Relaxed structures from a DFT study of the aqueous cleavage of the Ge-Cl bond of Ge(OH)3-Cl by water; 3 further explicit waters

They can include metastable forms and fragments. Learned potentials proposed many of the starting structures.

The reactants' complex (1 Cl, 1 Ge, 11 H and 7 O atoms, singlet), relaxed in B3LYP-D4 in a continuum of water:
20
pbc="F F F"
O -1.602 0.465 1.761
Ge 0.163 0.575 1.867
O 0.831 2.009 1.072
O 0.955 -0.894 1.26
Cl 0.627 0.822 3.958
O 2.231 -0.549 -1.199
O -1.894 -0.027 -0.922
O 0.366 1.383 -1.569
O -0.823 -2.418 -0.029
H -1.863 0.315 0.815
H 0.687 1.94 0.093
H 0.288 -1.53 0.866
H 3.137 -0.218 -1.105
H 1.91 -0.683 -0.277
H -2.665 0.144 -1.484
H -1.152 0.517 -1.286
H 1.098 0.714 -1.601
H 0.485 1.961 -2.338
H -1.314 -1.661 -0.426
H -1.466 -2.866 0.542

The products' complex (1 Cl, 1 Ge, 11 H and 7 O atoms, singlet), relaxed in B3LYP-D4 in a continuum of water:
20
pbc="F F F"
O 0.617 -1.506 1.291
Ge 0.721 0.175 1.814
O 1.911 1.159 0.959
O 1.219 0.284 3.507
Cl 1.139 -2.113 -1.727
O -1.906 -1.451 -1.691
O -0.947 0.832 1.592
O -1.462 0.944 -0.968
O 1.029 0.981 -1.673
H 0.801 -1.645 0.327
H 1.703 1.202 -0.005
H 0.649 -0.23 4.102
H -2.351 -1.98 -1.01
H -0.977 -1.791 -1.722
H -1.072 1.696 2.021
H -1.365 0.941 0.04
H -1.721 -0.025 -1.243
H -0.511 1.066 -1.316
H 1.352 1.448 -2.461
H 1.172 0.014 -1.837

An intermediate (1 Cl, 1 Ge, 11 H and 7 O atoms, singlet), relaxed in B3LYP-D4 in a continuum of water:
20
pbc="F F F"
O -0.393 -0.872 1.149
Ge -0.299 -1.255 -0.614
O 1.303 -1.309 -1.412
O -1.828 -1.301 -1.546
Cl -0.315 -3.579 -0.213
O -2.334 2.015 -0.081
O 1.834 1.936 -0.154
O -0.272 0.666 -1
O 1.689 0.61 2.204
H -0.499 -1.685 1.67
H 1.659 -2.212 -1.403
H -2.202 -2.196 -1.547
H -2.722 1.562 0.684
H -3.053 2.062 -0.731
H 2.628 1.69 -0.654
H 1.929 1.493 0.729
H -1.069 1.174 -0.653
H 0.563 1.164 -0.703
H 2.422 0.007 2.399
H 0.96 0.03 1.878

An intermediate (1 Cl, 1 Ge, 11 H and 7 O atoms, singlet), relaxed in B3LYP-D4 in a continuum of water:
20
pbc="F F F"
O 0.422 0.58 -1.436
Ge 1.512 0.275 0.034
O 3 0.745 -0.852
O 0.573 1.478 0.998
Cl 2.932 -0.055 2.065
O -2.157 1.502 1.014
O -2.008 0.015 -1.074
O -1.503 -2.31 -0.101
O 1.08 -1.477 0.157
H 0.783 0.185 -2.245
H 3.774 0.659 -0.272
H 0.945 1.54 1.893
H -2.48 2.403 0.856
H -1.171 1.578 1.077
H -1.017 0.257 -1.305
H -1.937 -0.942 -0.718
H -0.537 -2.113 0.003
H -1.554 -3.043 -0.734
H 1.55 -1.885 0.903
H -2.207 0.609 -0.263
